Relaxed structures from a DFT study of the aqueous cleavage of the Ge-Ge bond of GeH(GeH3)2-GeH3 (a cluster model of germanium) by F⁻; 3 further explicit waters

They can include metastable forms and fragments. Learned potentials proposed many of the starting structures.

The reactants' complex (1 F, 4 Ge, 16 H and 3 O atoms, charge -1, singlet), relaxed in B3LYP-D4 in a continuum of water:
24
pbc="F F F"
Ge 3.542 -0.819 0.024
Ge 1.17 -0.261 -0.08
Ge 0.879 1.822 -1.31
Ge -0.042 -2.086 -1.147
F -2.844 0.832 1.399
O -0.956 2.521 1.943
O -3.284 0.618 -1.144
O -1.987 -1.506 2.131
H 4.102 -1.019 -1.4
H 3.778 -2.123 0.817
H 4.352 0.308 0.702
H 0.651 -0.082 1.368
H 1.524 1.687 -2.706
H 1.569 2.993 -0.577
H -0.609 2.175 -1.499
H -1.531 -1.746 -1.372
H 0.027 -3.372 -0.295
H 0.585 -2.389 -2.525
H -0.135 2.032 1.783
H -1.679 1.867 1.727
H -2.651 -0.052 -1.444
H -3.11 0.7 -0.164
H -1.041 -1.497 1.922
H -2.31 -0.604 1.848

The products' complex (1 F, 4 Ge, 16 H and 3 O atoms, charge -1, singlet), relaxed in B3LYP-D4 in a continuum of water:
24
pbc="F F F"
Ge 0.032 2.394 0.782
Ge -0.257 0.889 -1.106
Ge -1.091 -1.367 -0.727
Ge 2.029 -1.063 2.114
F -2.437 1.438 -0.804
O 1.595 0.51 -1.538
O -3.795 0.75 1.266
O 1.666 -1.497 -3.334
H 1.502 2.437 1.26
H -0.84 1.955 1.977
H -0.381 3.836 0.406
H -0.523 1.505 -2.492
H -1.821 -1.482 0.628
H 0.056 -2.407 -0.727
H -2.094 -1.778 -1.83
H 2.936 -0.602 0.958
H 2.047 -2.6 2.188
H 2.561 -0.477 3.434
H 1.65 -0.759 -2.663
H 0.595 -0.573 1.869
H -3.414 -0.098 1.538
H -3.255 1.013 0.463
H 1.173 -2.213 -2.908
H 2.066 0.187 -0.754

An intermediate (1 F, 4 Ge, 16 H and 3 O atoms, charge -1, singlet), relaxed in B3LYP-D4 in a continuum of water:
24
pbc="F F F"
Ge 1.945 0.786 0.271
Ge 0.041 -0.485 1.115
Ge 0.435 -2.688 2.087
Ge 0.19 -1.792 -2.297
F -0.365 0.522 2.665
O -2.025 0.809 -2.416
O -1.308 2.976 1.751
O -0.904 2.905 -1.013
H 1.722 1.194 -1.198
H 2.143 2.056 1.124
H 3.212 -0.086 0.362
H -1.308 -0.278 0.406
H 0.327 -2.619 3.625
H 1.847 -3.165 1.702
H -0.6 -3.699 1.556
H 0.459 -1.687 -0.694
H -0.018 -3.38 -2.227
H 1.755 -1.89 -2.624
H -1.395 0.046 -2.485
H -2.775 0.45 -1.915
H -0.982 2.133 2.122
H -1.157 2.897 0.781
H -1.287 2.132 -1.497
H 0.046 2.863 -1.201

A reactant or product on its own (4 Ge and 10 H atoms, singlet), relaxed in B3LYP-D4 in a continuum of water:
14
pbc="F F F"
Ge -1.952 -0.707 1.01
Ge -0.328 0.468 -0.377
Ge 1.312 1.591 1.034
Ge 0.79 -1.099 -1.873
H -2.678 0.264 1.966
H -1.239 -1.776 1.866
H -3.017 -1.417 0.147
H -1.069 1.53 -1.226
H 0.633 2.601 1.985
H 2.067 0.556 1.895
H 2.35 2.356 0.183
H 1.827 -0.38 -2.762
H 1.528 -2.177 -1.052
H -0.224 -1.81 -2.795
